Relaxed point defects in Ag2ZnGeTe4 (I-4)

Each is one defect in a periodic cell, named by the atoms that it adds and removes. Nearby atoms may have rearranged, and its site needn't be the most stable one. Unless it was free, the lattice is the bulk crystal's, which may come from another functional.

One Te vacancy (Ag12Ge6Te23Zn6, charge +2), relaxed in r2SCAN+rVV10:
47
Lattice="-9.4759 3.1586 -6.007 -3.1586 9.4759 6.007 3.1586 9.4759 -6.007" pbc="T T T"
Ag -6.252 9.52 -8.977
Ag -6.308 15.77 -9.02
Te -4.682 7.774 -7.482
Te -7.896 11.138 -7.478
Te -1.621 11.186 -7.521
Te -4.705 14.123 -7.475
Te -7.908 17.49 -7.525
Zn -6.338 6.332 -6.043
Ag -9.457 9.469 -5.976
Ag -3.168 9.518 -5.982
Zn -6.344 12.683 -6.046
Te -7.842 14.26 -4.561
Te -1.507 14.293 -4.574
Te -4.854 4.795 -4.491
Te -7.784 7.894 -4.516
Te -1.451 7.914 -4.521
Te -4.922 11.061 -4.511
Te 1.455 11.055 -4.528
Te -4.952 17.394 -4.532
Te -7.791 20.581 -4.524
Ag -2.794 12.254 -3.369
Ag -9.507 12.681 -3.065
Ge -6.379 15.797 -3.055
Ge -6.328 3.204 -3.001
Ag -3.108 6.321 -2.969
Ge -6.323 9.445 -3.015
Ge 0.064 9.452 -3.01
Ge -0.006 15.771 -3.017
Te -7.909 10.961 -1.58
Te -1.625 17.275 -1.601
Te -1.545 4.628 -1.457
Te -4.759 8.001 -1.506
Te -1.512 10.839 -1.453
Te -11.084 14.296 -1.466
Zn -9.531 9.566 -0.079
Ag -0.018 12.647 -0.123
Zn -3.189 3.168 -0.02
Ag -6.388 6.425 0.01
Zn -3.16 9.395 -0.004
Ag -0.07 18.919 -0.028
Ag -6.638 12.282 0.37
Zn -2.677 16.064 0.394
Te -1.692 7.846 1.503
Te -4.537 11.068 1.465
Te -1.561 14.095 1.591
Ag -6.384 9.558 2.893
Ge -3.17 12.623 3.068

One Te vacancy (Ag12Ge6Te23Zn6, charge +1, atomic moments summing to 0.7 μB), relaxed in r2SCAN+rVV10:
47
Lattice="-9.4759 3.1586 -6.007 -3.1586 9.4759 6.007 3.1586 9.4759 -6.007" pbc="T T T"
Ag -6.259 9.49 -8.985
Ag -6.313 15.772 -9.008
Te -4.658 7.743 -7.538
Te -7.902 11.147 -7.502
Te -1.628 11.184 -7.524
Te -4.712 14.115 -7.466
Te -7.902 17.509 -7.515
Zn -6.306 6.378 -6.064
Ag -9.45 9.471 -5.985
Ag -3.2 9.493 -6.018
Zn -0.041 12.642 -6.02
Zn -6.399 12.709 -6.025
Te -1.515 14.297 -4.577
Te -4.871 4.787 -4.503
Te -7.782 7.895 -4.51
Te -1.467 7.934 -4.524
Te -4.939 11.06 -4.547
Te 1.448 11.056 -4.525
Te -7.787 14.308 -4.521
Te -4.969 17.369 -4.503
Te -7.804 20.585 -4.534
Ag -2.824 12.256 -3.38
Ag -9.491 12.718 -3.088
Ge -6.344 3.198 -3.004
Ag -3.121 6.317 -2.986
Ge -6.328 9.465 -3.016
Ge 0.04 9.466 -2.998
Ge -0.006 15.771 -3.014
Ge -6.144 15.616 -2.862
Te -7.928 10.963 -1.581
Te -1.642 17.28 -1.611
Te -1.558 4.632 -1.46
Te -4.768 8.007 -1.518
Te -1.53 10.87 -1.453
Te -11.079 14.316 -1.463
Ag 0.024 12.639 -0.109
Ag -6.405 6.437 0.011
Zn -3.151 9.389 -0.018
Zn -9.492 9.537 -0.024
Ag -0.077 18.929 -0.044
Ag -6.637 12.267 0.374
Zn -2.712 16.072 0.381
Te -1.688 7.85 1.505
Te -4.524 11.069 1.463
Te -1.585 14.1 1.554
Ag -6.404 9.566 2.855
Ge -3.167 12.634 3.066

One Zn vacancy (Ag12Ge6Te24Zn5, charge -2), relaxed in r2SCAN+rVV10:
47
Lattice="-9.4759 3.1586 -6.007 -3.1586 9.4759 6.007 3.1586 9.4759 -6.007" pbc="T T T"
Ag -6.466 9.612 -8.854
Ag -6.216 15.647 -8.838
Te -4.711 7.87 -7.455
Te -1.577 11.179 -7.508
Te -7.938 17.463 -7.465
Te -7.869 11.441 -7.299
Te -4.801 13.818 -7.313
Ag -9.321 9.473 -6.099
Ag -3.284 15.712 -6.097
Ag -9.429 3.183 -5.977
Zn -6.305 6.359 -6.002
Zn -0.001 12.618 -5.964
Ag -3.197 9.626 -5.857
Ag -9.491 15.699 -5.914
Te -5.167 11.09 -4.693
Te -7.553 14.185 -4.723
Te -4.83 4.71 -4.546
Te -1.485 7.923 -4.542
Te 1.459 11.028 -4.456
Te -1.491 14.249 -4.52
Te -4.86 17.361 -4.509
Te -7.815 7.84 -4.434
Te -7.769 20.547 -4.45
Ag -3.312 12.496 -3.192
Ag -9.349 12.752 -3.183
Ge -6.443 15.822 -3.06
Ge -6.327 3.231 -2.95
Ag -3.153 6.312 -2.998
Ge -6.268 9.46 -3.035
Ge -0.002 9.415 -2.949
Te -1.625 10.968 -1.56
Te -4.784 14.358 -1.6
Te -1.529 4.605 -1.464
Te -4.783 7.974 -1.451
Te -7.892 10.92 -1.545
Te -11.017 14.319 -1.538
Te -1.528 17.259 -1.473
Ag -6.293 12.622 -0.071
Zn -3.117 9.447 -0.014
Zn -9.481 9.499 0.01
Zn -3.202 15.782 -0.042
Te -1.635 7.837 1.461
Te -4.594 11.073 1.468
Te -1.688 14.243 1.51
Ge -3.134 6.308 3
Ag -6.3 9.473 3
Ge -3.137 12.638 2.999

One Zn vacancy (Ag12Ge6Te24Zn5, charge -1, atomic moments summing to 0.7 μB), relaxed in r2SCAN+rVV10:
47
Lattice="-9.4759 3.1586 -6.007 -3.1586 9.4759 6.007 3.1586 9.4759 -6.007" pbc="T T T"
Ag -6.463 9.614 -8.838
Ag -6.211 15.656 -8.827
Te -4.712 7.846 -7.472
Te -1.59 11.184 -7.511
Te -7.943 17.456 -7.466
Te -7.88 11.442 -7.299
Te -4.795 13.82 -7.309
Ag -9.32 9.476 -6.088
Ag -3.276 15.721 -6.101
Ag -9.425 3.194 -5.964
Zn -6.309 6.345 -6.023
Zn 0.004 12.62 -5.986
Ag -3.189 9.606 -5.899
Ag -9.506 15.711 -5.925
Te -5.121 11.117 -4.678
Te -7.573 14.153 -4.724
Te -4.829 4.719 -4.548
Te -1.501 7.913 -4.536
Te 1.464 11.042 -4.453
Te -1.494 14.249 -4.53
Te -4.861 17.363 -4.512
Te -7.813 7.837 -4.445
Te -7.777 20.541 -4.446
Ag -3.283 12.521 -3.159
Ag -9.355 12.739 -3.161
Ge -6.412 15.8 -3.065
Ge -6.33 3.238 -2.971
Ag -3.157 6.305 -2.985
Ge 0.002 9.415 -2.974
Ge -6.289 9.477 -3.046
Te -4.772 14.344 -1.574
Te -1.524 4.612 -1.461
Te -4.79 7.985 -1.465
Te -7.895 10.933 -1.534
Te -1.61 10.958 -1.549
Te -11.026 14.311 -1.542
Te -1.525 17.273 -1.463
Ag -6.293 12.62 -0.055
Zn -3.125 9.443 -0.024
Zn -9.492 9.498 -0.003
Zn -3.186 15.79 -0.043
Te -1.638 7.838 1.463
Te -4.606 11.061 1.472
Te -1.683 14.245 1.528
Ge -3.145 6.315 2.996
Ag -6.307 9.471 3.008
Ge -3.147 12.632 2.996

One Ge vacancy (Ag12Ge5Te24Zn6, charge -4), relaxed in r2SCAN+rVV10:
47
Lattice="-9.4759 3.1586 -6.007 -3.1586 9.4759 6.007 3.1586 9.4759 -6.007" pbc="T T T"
Ag -6.181 9.425 -8.883
Ag -6.382 15.748 -8.869
Te -7.91 11.152 -7.56
Te -1.64 11.154 -7.495
Te -4.707 14.072 -7.387
Te -7.921 17.538 -7.375
Ag -3.335 9.399 -6.088
Zn -6.281 6.565 -6.041
Zn -0.037 12.618 -6.005
Zn -6.524 12.687 -5.907
Ag -9.398 15.635 -5.931
Ag -3.231 15.948 -5.907
Te -1.429 7.896 -4.683
Te -4.878 4.695 -4.633
Te 1.459 11.011 -4.51
Te -4.888 11.05 -4.533
Te -1.474 14.236 -4.515
Te -7.722 20.543 -4.519
Te -7.858 7.911 -4.409
Te -7.609 14.359 -4.369
Te -5.018 17.248 -4.35
Ag -9.433 12.759 -3.158
Ag -3.155 6.321 -3.15
Ag -3.244 18.863 -3.096
Ge -6.318 3.216 -3.002
Ge -0.053 9.409 -3.039
Ge -6.333 9.526 -2.996
Ge 0.024 15.778 -2.976
Ag -3.265 12.699 -2.891
Te -4.854 14.485 -1.636
Te -7.792 17.079 -1.615
Te -1.591 4.614 -1.524
Te -4.754 7.999 -1.544
Te -1.563 10.945 -1.538
Te -7.867 11.022 -1.513
Te -1.578 17.203 -1.476
Te -11.059 14.373 -1.447
Ag -6.113 12.675 -0.081
Zn -3.167 15.516 -0.084
Ag 0.001 6.312 -0.018
Zn -3.167 9.488 -0.034
Ag -12.606 12.59 -0.023
Zn -9.223 9.444 0.094
Te -1.691 7.907 1.493
Te -4.628 11.023 1.54
Te -1.611 14.172 1.532
Ge -3.122 12.621 2.99

One Ge vacancy (Ag12Ge5Te24Zn6, charge -3, atomic moments summing to 0.7 μB), relaxed in r2SCAN+rVV10:
47
Lattice="-9.4759 3.1586 -6.007 -3.1586 9.4759 6.007 3.1586 9.4759 -6.007" pbc="T T T"
Ag -6.185 9.414 -8.944
Ag -6.365 15.772 -8.881
Te -7.907 11.136 -7.561
Te -1.626 11.152 -7.511
Te -4.707 14.091 -7.385
Te -7.913 17.538 -7.374
Ag -3.309 9.426 -6.073
Zn -6.256 6.495 -6.049
Zn -0.042 12.618 -6.004
Ag -9.446 22.064 -6.016
Zn -6.53 12.704 -5.94
Ag -9.375 15.643 -5.922
Ag -3.237 15.967 -5.893
Te -4.876 4.679 -4.6
Te -1.441 7.917 -4.644
Te -7.828 7.895 -4.453
Te 1.471 11.025 -4.508
Te -4.905 11.062 -4.545
Te -1.488 14.245 -4.513
Te -7.714 20.528 -4.524
Te -7.609 14.338 -4.35
Te -5.03 17.241 -4.323
Ag -3.161 6.32 -3.129
Ag -9.443 12.749 -3.144
Ag -3.229 18.862 -3.113
Ge -6.336 3.206 -2.985
Ge -0.033 9.433 -3.035
Ge -6.333 9.509 -3.006
Ge 0.024 15.773 -2.977
Ag -3.266 12.68 -2.935
Te -4.89 14.471 -1.614
Te -7.756 17.088 -1.597
Te -1.593 4.619 -1.516
Te -4.759 7.997 -1.539
Te -7.868 11.009 -1.525
Te -1.557 10.955 -1.517
Te -11.066 14.361 -1.459
Te -1.575 17.218 -1.483
Ag -6.148 12.663 -0.059
Zn -3.194 15.594 -0.089
Ag -0.005 6.311 -0.006
Zn -3.168 9.479 -0.035
Zn -9.207 9.435 0.087
Te -1.694 7.903 1.498
Te -4.624 11.03 1.528
Te -1.63 14.165 1.499
Ge -3.135 12.628 2.994

One interstitial Te atom (Ag12Ge6Te25Zn6, charge -2), loosely relaxed in r2SCAN+rVV10:
49
Lattice="-9.4759 3.1586 -6.007 -3.1586 9.4759 6.007 3.1586 9.4759 -6.007" pbc="T T T"
Ge -3.257 12.603 -9.033
Ag -6.766 9.115 -8.603
Te -7.662 17.627 -7.983
Te -4.779 14.103 -7.495
Te -4.719 7.7 -7.437
Te -8.037 11.232 -7.401
Te -1.814 11.212 -7.332
Ag -9.007 15.757 -6.534
Zn -6.141 6.002 -6.023
Zn -6.354 12.642 -5.959
Zn -0.121 12.653 -5.874
Ag -3.217 9.346 -5.847
Te -7.629 7.847 -4.674
Te -5.055 17.328 -4.726
Te 1.369 10.947 -4.566
Te -1.353 7.818 -4.516
Te -4.887 11.047 -4.452
Te -7.862 14.259 -4.547
Te -4.719 4.558 -4.431
Te -1.618 14.245 -4.426
Te -7.985 20.396 -4.33
Ag -9.331 6.141 -3.309
Ag -3.112 6.33 -3.001
Ge -6.434 9.484 -3.011
Ag -9.628 12.739 -3.045
Ge -6.34 15.785 -3.038
Ag -3.761 18.974 -3.02
Ge -0.112 9.511 -2.946
Ag -3.351 12.719 -2.828
Ge 0.755 4.148 -2.384
Te -1.643 17.536 -1.838
Te -4.804 8.011 -1.601
Te -7.986 11.026 -1.546
Te -1.739 4.564 -1.396
Te -1.63 11.009 -1.385
Te -11.16 14.345 -1.395
Te -4.844 14.481 -1.293
Zn -2.887 15.986 -0.153
Ag -6.318 6.34 -0.053
Zn -9.681 9.598 -0.081
Zn -3.37 9.478 0.027
Ag -0.017 18.813 0.016
Ag -0.073 6.191 0.054
Ag -6.248 12.321 0.112
Te -0.725 14.863 0.767
Te -3.003 12.96 1.107
Te -1.724 7.93 1.368
Te -4.747 10.774 1.781
Ge -3.209 6.424 2.876

One interstitial Te atom (Ag12Ge6Te25Zn6, charge -1, atomic moments summing to 0.7 μB), relaxed in r2SCAN+rVV10:
49
Lattice="-9.4759 3.1586 -6.007 -3.1586 9.4759 6.007 3.1586 9.4759 -6.007" pbc="T T T"
Ge -3.193 12.611 -8.995
Ag -6.702 9.13 -8.759
Te -7.656 17.606 -7.935
Te -4.744 7.686 -7.451
Te -4.762 14.084 -7.497
Te -8.017 11.184 -7.441
Te -1.752 11.213 -7.317
Ag -9.043 15.761 -6.497
Zn -6.185 6.043 -5.973
Zn -6.359 12.617 -5.995
Ag -3.253 9.383 -5.907
Zn -0.052 12.654 -5.872
Ag -9.435 21.959 -5.898
Te -7.667 7.88 -4.663
Te -4.995 17.294 -4.682
Te -7.872 14.241 -4.564
Te -1.435 7.855 -4.511
Te 1.393 10.94 -4.54
Te -4.896 11.054 -4.463
Te -4.724 4.598 -4.414
Te -1.574 14.236 -4.439
Te -7.875 20.405 -4.291
Ag -9.323 6.153 -3.275
Ge -6.38 15.783 -3.056
Ag -3.104 6.322 -2.963
Ge -6.429 9.489 -3.019
Ge -0.093 9.484 -2.954
Ag -9.648 12.786 -3.024
Ag -3.256 12.661 -2.873
Ag -3.694 18.908 -2.945
Ge 0.798 4.165 -2.337
Te -1.577 17.522 -1.746
Te -4.832 7.995 -1.607
Te -8.012 11.012 -1.574
Te -1.687 4.595 -1.381
Te -1.616 10.951 -1.389
Te -11.174 14.355 -1.352
Te -4.866 14.403 -1.419
Zn -3.124 16.007 -0.22
Ag -6.302 6.303 -0.054
Zn -9.617 9.566 -0.053
Zn -3.426 9.473 0.015
Ag -6.329 12.408 0.026
Ag -0.096 6.277 0.092
Te -0.876 14.909 0.631
Te -2.952 12.916 1.179
Te -1.762 7.987 1.403
Te -4.857 10.806 1.702
Ge -3.18 6.405 2.886

One interstitial Zn atom (Ag12Ge6Te24Zn7, charge +1, atomic moments summing to 0.7 μB), relaxed in r2SCAN+rVV10:
49
Lattice="-9.4759 3.1586 -6.007 -3.1586 9.4759 6.007 3.1586 9.4759 -6.007" pbc="T T T"
Ag -6.386 15.797 -9.07
Ag -6.347 9.492 -9.038
Ge -3.332 12.671 -9.002
Te -4.678 7.842 -7.549
Te -7.927 11.166 -7.517
Te -1.646 11.281 -7.49
Te -4.81 14.153 -7.473
Te -7.907 17.534 -7.546
Zn -6.33 6.429 -6.164
Ag -9.391 15.771 -6.064
Zn -6.341 12.611 -6.007
Ag -3.197 15.79 -5.982
Ag -3.133 9.401 -5.932
Ag -9.431 9.548 -5.925
Zn -0.064 12.714 -5.807
Te 1.438 10.998 -4.552
Te -4.937 4.723 -4.5
Te -7.772 7.874 -4.535
Te -1.429 7.861 -4.506
Te -4.843 11.03 -4.543
Te -7.772 14.217 -4.527
Te -4.872 17.361 -4.5
Te -7.805 20.525 -4.537
Te -1.573 14.267 -4.402
Zn -3.078 3.16 -3.143
Ag -9.378 12.526 -3.057
Ag -3.161 6.311 -3
Ge -6.307 9.462 -3.031
Ge -0.016 9.467 -3.003
Ge -6.319 15.773 -3.006
Ge -0.04 15.835 -2.981
Ag -3.26 12.616 -2.937
Te -4.805 7.957 -1.528
Te -7.818 10.92 -1.476
Te -1.549 10.957 -1.504
Te -10.898 14.217 -1.5
Te -1.571 17.324 -1.49
Te -1.624 4.606 -1.406
Te -4.801 14.348 -1.423
Zn -3.111 9.363 -0.172
Zn -9.462 9.476 -0.018
Ag -12.583 12.659 -0.027
Zn -3.102 15.797 -0.023
Ag -6.299 12.607 0.116
Te -1.581 14.227 1.379
Te -1.74 7.893 1.492
Te -4.518 11.002 1.497
Ag -6.361 9.511 2.991
Ge -2.959 12.648 3.03

One interstitial Ge atom (Ag12Ge7Te24Zn6, charge +1, atomic moments summing to 0.6 μB), loosely relaxed in r2SCAN+rVV10:
49
Lattice="-9.4759 3.1586 -6.007 -3.1586 9.4759 6.007 3.1586 9.4759 -6.007" pbc="T T T"
Ag -6.303 9.507 -8.954
Ge -3.228 12.727 -8.967
Te -7.921 11.203 -7.494
Te -1.582 11.225 -7.55
Te -4.776 14.179 -7.456
Te -7.917 17.481 -7.528
Te -4.709 7.81 -7.447
Ag -9.458 3.201 -5.965
Zn -6.311 6.357 -5.987
Ag -3.095 9.516 -6.026
Zn -6.341 12.657 -5.997
Ag -9.474 15.828 -5.987
Ag -9.424 9.537 -5.938
Te -4.819 11.07 -4.566
Te -4.844 4.77 -4.476
Te -7.768 7.928 -4.491
Te -1.461 7.95 -4.506
Te 1.43 11.043 -4.527
Te -7.838 14.21 -4.512
Te -1.482 14.224 -4.504
Te -4.943 17.283 -4.534
Te -7.795 20.572 -4.485
Ge -6.253 9.485 -3.052
Ag -9.509 6.321 -3.046
Ag -3.09 6.315 -2.985
Ge -0.013 9.506 -2.977
Ag -3.159 12.617 -2.991
Ag -9.586 12.72 -3.008
Ge -6.405 15.747 -2.953
Ag -3.029 18.635 -3.033
Te -7.868 10.992 -1.59
Te -4.751 7.994 -1.532
Te -1.563 10.961 -1.451
Te -4.705 14.376 -1.496
Te -1.517 4.697 -1.418
Te -11.077 14.381 -1.421
Te -1.474 17.193 -1.393
Zn -3.171 9.431 -0.062
Zn -9.534 9.506 -0.076
Zn -3.124 3.222 0.001
Ag -6.275 6.335 0.004
Ag -6.216 12.708 -0.015
Zn -3.152 15.804 0.079
Ge -7.552 10.881 1.432
Te -1.722 7.901 1.503
Te -4.613 11.009 1.544
Te -1.634 14.264 1.516
Ge -3.155 6.306 2.991
Ge -3.123 12.719 3.044

Te in place of one Ag atom (Ag11Ge6Te25Zn6, charge +3), relaxed in r2SCAN+rVV10:
48
Lattice="-9.4759 3.1586 -6.007 -3.1586 9.4759 6.007 3.1586 9.4759 -6.007" pbc="T T T"
Ag -6.327 9.438 -9.01
Te -6.298 15.778 -8.949
Te -4.717 7.785 -7.488
Te -7.908 11.14 -7.492
Te -1.57 11.136 -7.503
Te -8.103 17.64 -7.453
Te -4.545 13.91 -7.412
Zn -6.275 6.243 -6.054
Ag -3.125 9.453 -6.021
Zn -6.397 12.594 -5.936
Te -7.658 8.044 -4.592
Te 1.355 10.912 -4.575
Te -4.848 10.995 -4.552
Te -4.803 4.727 -4.534
Te -1.467 7.904 -4.533
Te -7.803 14.247 -4.527
Te -1.497 14.217 -4.539
Te -4.883 17.323 -4.516
Te -7.799 20.524 -4.506
Ge -6.204 3.075 -3.106
Ag -3.153 6.315 -2.989
Ag -3.202 12.63 -3.028
Ag -9.472 12.659 -3.001
Ge -6.339 15.775 -2.987
Ge -0.087 9.394 -2.902
Ge -6.267 9.56 -2.892
Te -1.52 4.647 -1.493
Te -4.726 8.03 -1.484
Te -7.893 10.981 -1.464
Te -1.602 10.958 -1.5
Te -11.084 14.332 -1.494
Te -4.765 14.316 -1.509
Te -1.573 17.264 -1.47
Zn -3.172 3.244 -0.077
Ag -6.297 6.369 -0.01
Ag -0.047 6.351 0.03
Zn -9.432 9.502 0.031
Zn -3.176 9.518 0.022
Ag -12.589 12.617 -0.017
Ag -6.274 12.627 0.01
Ag -0.038 12.605 -0.001
Zn -3.18 15.76 -0.008
Te -1.698 7.935 1.487
Te -4.623 11.084 1.524
Te -1.697 14.201 1.48
Ge -3.265 6.422 2.888
Ag -6.315 9.445 2.955
Ge -3.145 12.645 3.001

Te in place of one Ag atom (Ag11Ge6Te25Zn6, charge +1), loosely relaxed in r2SCAN+rVV10:
48
Lattice="-9.4759 3.1586 -6.007 -3.1586 9.4759 6.007 3.1586 9.4759 -6.007" pbc="T T T"
Ag -6.318 12.658 -11.902
Ag -6.351 9.447 -9.027
Te -4.597 13.859 -7.666
Te -8.112 17.674 -7.671
Te -4.735 7.762 -7.508
Te -1.477 11.035 -7.457
Te -7.979 11.08 -7.451
Zn -6.391 12.636 -6.051
Zn -6.272 6.261 -5.977
Ag -3.149 9.416 -6.006
Zn 0.026 12.597 -5.93
Ag -9.489 9.428 -5.826
Te -4.749 11.159 -4.606
Te -7.789 14.276 -4.578
Te -1.487 14.313 -4.621
Te -4.86 17.298 -4.645
Te -7.752 20.444 -4.568
Te -4.814 4.675 -4.473
Te -1.635 7.745 -4.464
Te -7.52 8.102 -4.43
Te 1.283 10.83 -4.34
Ge -6.148 2.916 -3.079
Te -9.392 6.381 -3.013
Ag -9.474 12.741 -3
Ag -3.083 12.721 -3.047
Ge -6.315 15.813 -3.046
Ge -0.21 9.265 -2.905
Ge -6.123 9.705 -2.931
Ag -3.226 6.194 -2.816
Te -4.744 14.351 -1.554
Te -7.858 11.023 -1.507
Te -1.598 10.957 -1.496
Te -1.513 4.581 -1.363
Te -4.724 8.103 -1.439
Te -11.099 14.339 -1.419
Te -1.668 17.373 -1.414
Ag -6.372 6.274 -0.213
Zn -9.442 9.448 -0.12
Ag 0.032 12.675 -0.091
Ag -6.262 12.682 -0.019
Zn -3.211 15.781 0.025
Zn -3.154 9.569 0.062
Te -1.703 7.969 1.517
Te -4.64 11.118 1.531
Te -1.707 14.169 1.461
Ge -3.36 6.536 2.922
Ag -6.35 9.405 2.882
Ge -3.151 12.645 3.047

Te in place of one Zn atom (Ag12Ge6Te25Zn5, charge +1, atomic moments summing to 0.7 μB), relaxed in r2SCAN+rVV10:
48
Lattice="-9.4759 3.1586 -6.007 -3.1586 9.4759 6.007 3.1586 9.4759 -6.007" pbc="T T T"
Ag -6.589 9.678 -8.877
Te -4.68 14.395 -7.937
Te -4.85 7.892 -7.512
Te -1.648 11.263 -7.507
Te -8.022 17.529 -7.496
Te -7.862 11.556 -7.354
Ag -2.941 9.296 -6.17
Ag -9.265 9.55 -6.193
Zn -6.291 6.291 -6.01
Ag -3.216 15.683 -5.957
Zn -6.383 18.949 -6.015
Te -5.364 13.111 -5.4
Te -4.79 4.665 -4.611
Te -7.84 7.849 -4.563
Te 1.355 10.922 -4.631
Te -1.461 7.785 -4.484
Te -1.47 14.17 -4.484
Te -7.824 14.252 -4.46
Te -4.918 17.336 -4.543
Te -7.849 20.492 -4.488
Te -4.58 10.505 -4.237
Ag -9.833 6.453 -3.237
Ge -6.317 3.151 -3.13
Ag -3.201 6.238 -2.971
Ge -0.064 9.435 -2.992
Ag -9.546 12.532 -3.029
Ag -3.323 12.676 -2.985
Ag -3.27 18.969 -3.022
Ge -6.409 9.242 -2.877
Ge -6.415 15.908 -2.938
Te -1.488 4.633 -1.476
Te -7.894 10.883 -1.499
Te -1.622 10.959 -1.512
Te -11.046 14.307 -1.525
Te -4.845 14.406 -1.469
Te -1.616 17.296 -1.523
Te -4.755 7.898 -1.373
Ag -6.251 12.534 -0.06
Zn -3.133 3.2 -0.025
Zn -3.128 9.46 0.017
Ag -12.588 12.593 -0.045
Ag -0.055 12.599 -0.013
Zn -3.105 15.764 -0.003
Te -1.678 7.766 1.394
Te -4.616 11.026 1.509
Te -1.654 14.189 1.526
Ge -3.225 6.36 2.974
Ge -3.158 12.612 2.994

Te in place of one Ge atom (Ag12Ge5Te25Zn6, charge +1, atomic moments summing to 0.7 μB), relaxed in r2SCAN+rVV10:
48
Lattice="-9.4759 3.1586 -6.007 -3.1586 9.4759 6.007 3.1586 9.4759 -6.007" pbc="T T T"
Ag -6.338 9.489 -8.981
Ge -3.168 12.609 -9.009
Ag -6.377 15.773 -9.003
Te -7.966 11.156 -7.5
Te -1.594 11.161 -7.513
Te -4.72 14.091 -7.528
Te -7.949 17.51 -7.52
Te -4.862 7.932 -7.26
Zn -6.269 12.565 -6.095
Zn 0.008 12.613 -6.017
Ag -9.468 22.077 -6.017
Zn -6.402 6.292 -5.909
Ag -3.095 9.521 -5.924
Te -4.699 17.503 -4.777
Te -7.877 14.074 -4.671
Te -4.875 4.704 -4.5
Te -7.836 7.926 -4.465
Te -1.45 7.888 -4.491
Te 1.466 11.012 -4.54
Te -4.858 11.051 -4.498
Te -1.465 14.212 -4.542
Te -7.795 20.527 -4.506
Ag -3.164 6.288 -3.009
Ge -6.333 9.49 -3.007
Ge 0.002 9.482 -3.016
Ag -9.543 12.624 -3.021
Ag -3.139 12.639 -3.011
Te -6.307 15.835 -2.994
Ge -0.045 15.793 -3.015
Te -1.561 4.612 -1.488
Te -4.728 8.051 -1.535
Te -1.563 10.928 -1.516
Te -7.862 10.996 -1.524
Te -11.077 14.328 -1.476
Te -1.588 17.272 -1.514
Te -4.64 14.202 -1.31
Ag -6.231 6.277 -0.102
Zn -9.52 9.558 -0.095
Ag -0.017 6.294 0.005
Zn -3.134 9.471 -0.001
Ag -0.003 12.615 -0.048
Ag -6.332 12.578 0.086
Zn -3.074 15.816 0.072
Te -1.718 7.845 1.481
Te -4.564 11.073 1.504
Te -1.636 14.166 1.513
Ag -6.316 9.504 2.954
Ge -3.137 12.651 3.03

Ag in place of one Te atom (Ag13Ge6Te23Zn6, charge +1), relaxed in r2SCAN+rVV10:
48
Lattice="-9.4759 3.1586 -6.007 -3.1586 9.4759 6.007 3.1586 9.4759 -6.007" pbc="T T T"
Ag -6.259 9.394 -8.97
Ge -3.238 12.668 -9.018
Te -4.608 7.676 -7.531
Te -7.889 11.142 -7.516
Te -1.699 11.163 -7.529
Te -4.747 14.115 -7.464
Te -7.924 17.497 -7.521
Zn -6.278 6.321 -6.066
Ag -9.437 9.459 -6.004
Ag -3.249 9.478 -6.003
Ag 3.067 9.54 -5.998
Zn -0.12 12.606 -6.038
Zn -6.381 12.668 -5.988
Ag -9.404 15.782 -6.015
Ag -3.281 15.92 -5.991
Te -5.015 17.458 -4.566
Te -4.879 4.742 -4.493
Te -7.746 7.889 -4.544
Te -1.493 7.937 -4.528
Te -4.902 11.066 -4.498
Te 1.384 11.089 -4.51
Te -7.677 14.332 -4.477
Te -1.548 14.33 -4.514
Te -7.878 20.584 -4.526
Ag -2.977 12.427 -3.147
Ag -9.464 12.765 -3.093
Ag -9.461 6.318 -3.032
Ag -3.14 6.306 -2.997
Ge -6.328 9.462 -3.007
Ge 0.024 9.452 -2.995
Ge -6.014 15.648 -2.868
Ag -3.542 15.2 -2.385
Te -7.94 10.971 -1.599
Te -1.648 17.259 -1.597
Te -4.769 8.007 -1.513
Te -11.103 14.32 -1.485
Te -1.607 4.626 -1.429
Te -1.508 10.903 -1.433
Zn -9.564 9.593 -0.066
Zn -3.132 9.404 -0.043
Zn -2.919 15.923 0.267
Ag -6.65 12.218 0.386
Te -1.648 7.884 1.477
Te -4.522 11.057 1.46
Te -1.655 14.1 1.533
Ag -6.413 9.593 2.85
Ge -3.101 6.335 2.98
Ge -3.205 12.638 3.066

Ag in place of one Te atom (Ag13Ge6Te23Zn6, charge -1), relaxed in r2SCAN+rVV10:
48
Lattice="-9.4759 3.1586 -6.007 -3.1586 9.4759 6.007 3.1586 9.4759 -6.007" pbc="T T T"
Ag -6.162 9.568 -8.872
Te -4.623 7.665 -7.569
Te -7.962 11.19 -7.529
Te -1.621 11.19 -7.51
Te -4.698 14.128 -7.478
Te -7.886 17.575 -7.527
Zn -6.275 6.358 -6.054
Ag -9.465 9.45 -6.009
Ag -3.216 9.463 -6.048
Zn -6.422 12.707 -6.045
Zn -0.054 12.667 -5.992
Te -1.417 7.849 -4.701
Te -4.881 11.109 -4.569
Te -7.884 14.298 -4.629
Te -4.914 17.421 -4.554
Te -4.815 4.768 -4.531
Te -7.746 7.919 -4.516
Te 1.438 11.078 -4.52
Te -1.531 14.29 -4.51
Te -7.767 20.6 -4.538
Ag -3.067 6.37 -3.06
Ge -0.062 9.46 -3.08
Ag -3.111 12.551 -3.063
Ag -9.507 12.688 -3.063
Ge -6.304 3.209 -3.019
Ag -9.479 6.327 -2.998
Ge -6.291 9.523 -3.031
Ge -6.151 15.568 -3.044
Ge -0.044 15.835 -2.985
Ag -3.174 18.884 -2.957
Te -1.576 4.613 -1.491
Te -4.717 8.052 -1.55
Te -1.531 10.979 -1.48
Te -7.807 11.065 -1.546
Ag -4.775 14.173 -1.451
Te -11.086 14.293 -1.413
Te -1.686 17.098 -1.4
Ag -6.33 6.442 -0.012
Zn -3.119 9.498 -0.034
Zn -9.416 9.586 -0.049
Ag -0.038 12.795 -0.038
Ag -0.113 18.894 -0.021
Zn -3.223 15.385 0.068
Ag -6.272 12.529 0.206
Te -1.711 7.863 1.474
Te -4.556 10.98 1.586
Te -1.587 14.203 1.707
Ge -3.12 12.606 3.061
